Relaxed crystal structures

Sc8Co12ZnSi3 (P-3m1), relaxed in r2SCAN:
{"group": "P-3m1", "cell": {"a": 4.906, "c": 16.112}, "sites": [["Sc", "2d", "1/3", "2/3", 0.0346], ["Sc", "2d", "1/3", "2/3", 0.2186], ["Sc", "2d", "1/3", "2/3", 0.5327], ["Sc", "2d", "1/3", "2/3", 0.7136], ["Co", "6i", 0.8286, 0.1714, 0.1279], ["Co", "6i", 0.8283, 0.1717, 0.6234], ["Zn", "1a", 0, 0, 0], ["Si", "1b", 0, 0, 0.5], ["Si", "2c", 0, 0, 0.2536]]}

V12Co8ZnSi3 (R-3m), relaxed in r2SCAN:
{"group": "R-3m", "cell": {"a": 7.472, "c": 18.239}, "sites": [["V", "18h", 0.1297, 0.8703, 0.1895], ["V", "18h", 0.8695, 0.1305, 0.0603], ["Co", "6c", 0, 0, 0.2877], ["Co", "18h", 0.8804, 0.1196, 0.4024], ["Zn", "3b", 0, 0, 0.5], ["Si", "9e", 0.5, 0, 0]]}

NbV5Ni4Si2 (Imma), relaxed in r2SCAN:
{"group": "Imma", "cell": {"a": 7.595, "b": 7.783, "c": 10.35}, "sites": [["Nb", "4e", 0, 0.25, 0.2945], ["V", "4e", 0, 0.25, 0.9495], ["V", "16j", 0.1955, 0.4544, 0.1217], ["Ni", "8h", 0, 0.5884, 0.2879], ["Ni", "8i", 0.1671, 0.25, 0.5357], ["Si", "4b", 0, 0, 0.5], ["Si", "4d", 0.25, 0.25, 0.75]]}

V2MnCo2Si (I41/amd), relaxed in r2SCAN:
{"group": "I4_1/amd", "origin": 2, "cell": {"a": 7.551, "c": 10.203}, "sites": [["Mn", "8e", 0, 0.25, 0.6913], ["V", "16g", 0.2, 0.45, 0.875], ["Co", "16h", 0, 0.5798, 0.7171], ["Si", "8d", 0, 0, 0.5]]}

V12Ni8GeSi3 (R-3m), relaxed in r2SCAN:
{"group": "R-3m", "cell": {"a": 7.528, "c": 18.417}, "sites": [["V", "18h", 0.1248, 0.8752, 0.1879], ["V", "18h", 0.8738, 0.1262, 0.0617], ["Ni", "6c", 0, 0, 0.2896], ["Ni", "18h", 0.8842, 0.1158, 0.402], ["Ge", "3b", 0, 0, 0.5], ["Si", "9e", 0.5, 0, 0]]}
